Relaxed surfaces of Ba7Cl2F12 (P-6)

Miller indices refer to the conventional cell with roughly a = 10.6 Å, c = 4.2 Å. A slab's termination, or an adsorbate's site, needn't be the most stable one. Unless it was free, the lattice is the bulk crystal's, which may come from another functional.

A (10-10) slab (14 Ba, 4 Cl and 24 F atoms), relaxed in r2SCAN with the first 20 atoms held:
42
Lattice="4.1667 0 0 0 10.6369 0 0 0 33.0017" pbc="T T F"
F 2.083 6.264 12.372
Ba 2.083 3.671 12.954
F 0 8.342 13.037
F 0 2.119 13.342
F 2.083 10.532 13.904
Ba 2.083 7.902 14.575
Cl 0 5.318 14.986
F 2.083 2.582 15.475
Ba 0 1.011 15.683
F 0 9.01 15.89
F 2.083 7.11 17.112
Ba 2.083 4.383 17.429
F 0 2.69 17.731
Cl 2.083 0 18.057
Ba 0 8.076 18.368
F 0 5.494 18.579
F 2.083 3.649 20.042
Ba 0 1.55 20.119
F 2.083 7.093 20.224
F 0 9.574 20.549
F 2.083 1.721 7.938
Ba 2.083 9.76 8.423
F 0 8.271 8.592
Cl 2.083 5.253 8.91
Ba 0 2.828 9.147
F 0 0.274 9.41
Ba 0 6.825 10.855
F 2.083 9.03 10.871
F 2.083 1.765 11.015
F 0 4.219 11.36
Ba 0 0.007 11.963
Ba 0 5.315 21.145
F 2.083 0.935 21.534
F 0 3.011 22.234
Ba 2.083 9.024 22.155
F 0 7.423 22.705
F 2.083 5.145 23.083
Ba 2.083 2.459 23.783
Cl 0 10.608 24.027
Ba 0 6.059 24.946
F 0 3.527 25.03
F 2.083 6.933 25.829

A (10-10) slab (14 Ba, 4 Cl and 24 F atoms), relaxed in r2SCAN with the first 19 atoms held:
42
Lattice="4.1667 0 0 0 10.6369 0 0 0 32.7604" pbc="T T F"
F 2.083 2.582 12.544
Ba 0 1.011 12.753
F 0 9.01 12.96
F 2.083 7.11 14.182
Ba 2.083 4.383 14.499
F 0 2.69 14.801
Cl 2.083 0 15.126
Ba 0 8.076 15.438
F 0 5.494 15.649
F 2.083 3.649 17.112
Ba 0 1.55 17.189
F 2.083 7.093 17.294
F 0 9.574 17.619
Ba 0 5.318 18.197
F 2.083 0.945 18.653
Ba 2.083 8.989 19.236
F 0 3.024 19.319
F 0 7.438 19.623
F 2.083 5.213 20.185
F 2.083 8.623 7.753
Ba 0 6.901 8.145
F 2.083 1.405 8.318
F 0 4.425 8.44
Ba 0 0.066 8.899
F 2.083 6.278 9.495
Ba 2.083 3.612 9.94
F 0 8.421 10.115
F 0 2.095 10.4
F 2.083 10.517 11.015
Ba 2.083 7.93 11.688
Cl 0 5.327 12.026
Ba 2.083 2.595 20.8
Cl 0 0.052 21.299
F 2.083 7.935 21.755
Ba 0 6.384 22.045
F 0 3.674 22.102
F 2.083 1.792 23.393
Ba 2.083 9.703 23.765
F 0 8.198 23.857
Ba 0 2.782 24.448
Cl 2.083 5.123 24.393
F 0 0.335 24.973

A (12-30) slab (42 Ba, 12 Cl and 72 F atoms), relaxed in r2SCAN with the first 50 atoms held:
126
Lattice="8.3334 0 0 0 28.1426 0 0 0 26.3471" pbc="T T F"
F 2.083 6.66 11.248
F 6.25 6.66 11.248
F 2.083 1.973 11.432
F 6.25 1.973 11.432
F 2.083 25.581 11.382
F 6.25 25.581 11.382
F 0 27.934 11.484
F 4.167 27.934 11.484
F 0 4.209 11.752
F 4.167 4.209 11.752
Cl 0 20.102 12.134
Cl 4.167 20.102 12.134
F 0 11.636 12.162
F 4.167 11.636 12.162
F 0 8.709 12.279
F 4.167 8.709 12.279
F 0 16.318 12.489
F 4.167 16.318 12.489
F 0 23.663 12.641
F 4.167 23.663 12.641
Ba 0 1.88 13.014
Ba 4.167 1.88 13.014
Ba 2.083 10.136 13.001
Ba 6.25 10.136 13.001
Ba 0 6.339 13.323
Ba 4.167 6.339 13.323
Ba 0 26.132 13.295
Ba 4.167 26.132 13.295
Ba 2.083 17.795 13.368
Ba 6.25 17.795 13.368
Ba 0 13.893 13.548
Ba 4.167 13.893 13.548
Ba 2.083 22.324 13.515
Ba 6.25 22.324 13.515
F 2.083 28.065 13.774
F 6.25 28.065 13.774
F 2.083 7.662 14.194
F 6.25 7.662 14.194
F 2.083 12.477 14.259
F 6.25 12.477 14.259
Cl 2.083 4.02 14.456
Cl 6.25 4.02 14.456
F 2.083 24.751 14.729
F 6.25 24.751 14.729
F 2.083 15.53 14.863
F 6.25 15.53 14.863
F 2.083 20.064 14.914
F 6.25 20.064 14.914
F 0 17.883 14.965
F 4.167 17.883 14.965
F 6.254 7.999 8.283
F 0.034 10.743 8.466
F 4.139 10.743 8.464
F 0.006 13.89 8.72
F 4.162 13.89 8.72
Cl 4.172 1.977 8.784
Cl 8.329 1.975 8.783
F 4.168 18.618 8.78
F 8.332 18.618 8.78
F 0 21.664 8.841
F 4.167 21.664 8.841
Ba 6.254 12.054 9.019
Ba 2.087 12.082 9.114
F 0.002 26.293 9.103
F 4.164 26.293 9.103
F 0.061 5.674 9.174
F 4.108 5.676 9.179
Ba 2.083 20.121 9.472
Ba 6.25 20.122 9.472
Ba 4.262 8.262 9.679
Ba 8.244 8.259 9.686
Ba 2.083 27.902 9.824
Ba 6.25 27.91 9.829
Ba 6.252 4.368 9.909
Ba 4.17 16.257 9.887
Ba 8.331 16.257 9.887
Ba 2.082 4.301 9.978
Ba 0 23.932 10.086
Ba 4.167 23.932 10.086
F 2.086 9.794 10.352
F 6.251 9.917 10.473
F 2.084 17.635 10.639
F 6.25 17.634 10.643
F 2.083 22.54 10.772
F 6.25 22.54 10.771
Cl 6.25 14.273 11.225
Cl 2.084 14.309 11.254
F 4.169 22.305 15.215
F 8.332 22.305 15.215
F 0.003 1.495 15.696
F 4.17 1.488 15.693
Cl 0.117 10.16 15.724
F 4.195 26.765 15.807
F 8.309 26.766 15.806
Cl 3.962 10.045 15.854
F 8.231 6.199 16.006
F 4.149 13.594 16.188
F 8.324 13.6 16.197
Ba 6.253 0.037 16.425
Ba 2.085 28.097 16.402
F 4.419 6.337 16.496
Ba 0.003 19.99 16.475
Ba 4.166 19.989 16.475
Ba 2.012 7.485 16.81
Ba 2.07 12.446 16.811
Ba 4.178 24.363 16.835
Ba 8.325 24.363 16.835
Ba 6.412 8.075 16.89
Ba 6.23 12.356 16.892
Ba 4.161 16.141 16.856
Ba 8.3 16.14 16.857
Ba 0.092 3.745 16.981
Ba 4.09 3.731 16.991
F 2.085 18.052 17.2
F 6.248 18.052 17.196
F 2.085 25.733 17.614
F 6.252 25.782 17.62
F 2.089 2.227 17.659
F 6.255 2.519 17.726
F 2.097 5.127 17.8
F 2.07 14.786 17.847
F 6.231 14.813 17.859
Cl 2.084 22.09 17.853
Cl 6.251 22.09 17.861
F 6.108 10.247 18.155
F 0.104 7.831 18.307

A (11-20) slab (14 Ba, 4 Cl and 24 F atoms), relaxed in r2SCAN with the first 18 atoms held:
42
Lattice="4.1667 0 0 0 18.4237 0 0 0 27.0434" pbc="T T F"
F 0 6.663 11.98
Cl 0 3.071 12.155
Ba 0 9.212 12.155
Cl 2.083 15.353 12.155
F 2.083 11.2 12.26
Ba 2.083 5.514 13.091
F 0 17.845 13.218
Ba 2.083 1.039 13.803
F 2.083 8.127 13.825
F 0 13.186 13.782
F 0 10.334 14.45
Ba 0 15.664 14.717
F 0 5.816 14.784
F 2.083 3.559 14.892
Ba 2.083 11.871 14.89
F 0 1.426 15.355
F 2.083 14.408 15.683
F 2.083 17.52 15.699
F 0 8.561 7.908
F 0 4.019 8.57
Ba 2.083 10.087 8.575
F 0 1.069 9.082
Ba 0 6.388 9.444
Ba 2.083 2.6 9.525
F 2.083 12.435 9.45
F 0 15.178 9.621
F 0 10.532 9.976
F 2.083 5.187 10.336
F 2.083 8.205 10.328
Ba 0 17.395 10.621
Ba 0 13.074 10.943
F 2.083 0.44 11.15
Ba 0 8.219 15.995
F 2.083 9.611 16.424
Ba 0 3.816 16.452
F 0 15.937 17.32
Cl 2.083 6.066 17.418
F 2.083 1.986 17.533
Ba 0 0.11 17.565
Cl 0 12.615 17.663
Ba 2.083 14.832 18.187
F 2.083 17.356 18.791

A (21-30) slab (21 Ba, 6 Cl and 36 F atoms), relaxed in r2SCAN with the first 23 atoms held:
63
Lattice="4.1667 0 0 0 28.1426 0 0 0 25.8327" pbc="T T F"
F 2.083 5.769 10.969
F 0 18.73 11.382
F 2.083 12.023 11.697
Ba 2.083 20.428 11.65
F 0 25.304 11.711
Ba 0 10.051 11.97
F 2.083 23.109 12.243
F 0 7.515 12.278
Ba 0 27.865 12.379
F 2.083 1.275 12.696
F 0 14.261 12.816
Cl 0 4.02 13.13
F 0 21.102 13.101
Ba 0 16.871 13.265
Ba 2.083 6.596 13.587
Ba 0 23.61 13.747
F 2.083 9.301 13.814
F 2.083 18.88 13.879
F 0 11.586 14.011
Ba 2.083 13.179 14.152
Cl 2.083 26.132 14.291
F 2.083 15.82 14.451
F 0 0.638 14.863
F 0 8.624 7.927
F 2.083 1.325 8.231
Ba 2.083 10.244 8.295
F 0 15.428 8.396
Ba 0 28.09 8.58
F 2.083 12.713 8.72
F 0 25.594 8.696
Ba 0 17.777 9.022
F 2.083 19.107 9.167
F 0 4.302 9.429
F 0 10.942 9.588
Ba 0 6.769 9.845
Cl 0 22.156 9.766
Ba 0 13.608 10.083
Ba 2.083 24.592 10.104
F 2.083 27.327 10.315
F 2.083 8.738 10.379
F 0 1.524 10.523
Ba 2.083 3.092 10.596
Cl 2.083 16.076 10.92
F 0 7.246 15.136
F 2.083 22.133 15.196
Ba 2.083 2.248 15.254
Ba 0 20.14 15.581
F 2.083 5.067 15.762
F 0 17.52 15.799
Ba 0 9.827 15.913
F 2.083 11.223 16.105
F 0 24.343 16.291
F 0 3.175 16.683
Cl 0 14.311 16.709
Ba 0 27.004 16.83
Ba 2.083 16.625 16.852
F 2.083 19.176 16.936
F 2.083 0.387 17.025
Ba 0 5.615 17.076
Ba 2.083 23.286 17.491
F 0 21.79 17.655
Cl 2.083 7.902 17.777
F 2.083 25.746 18.016
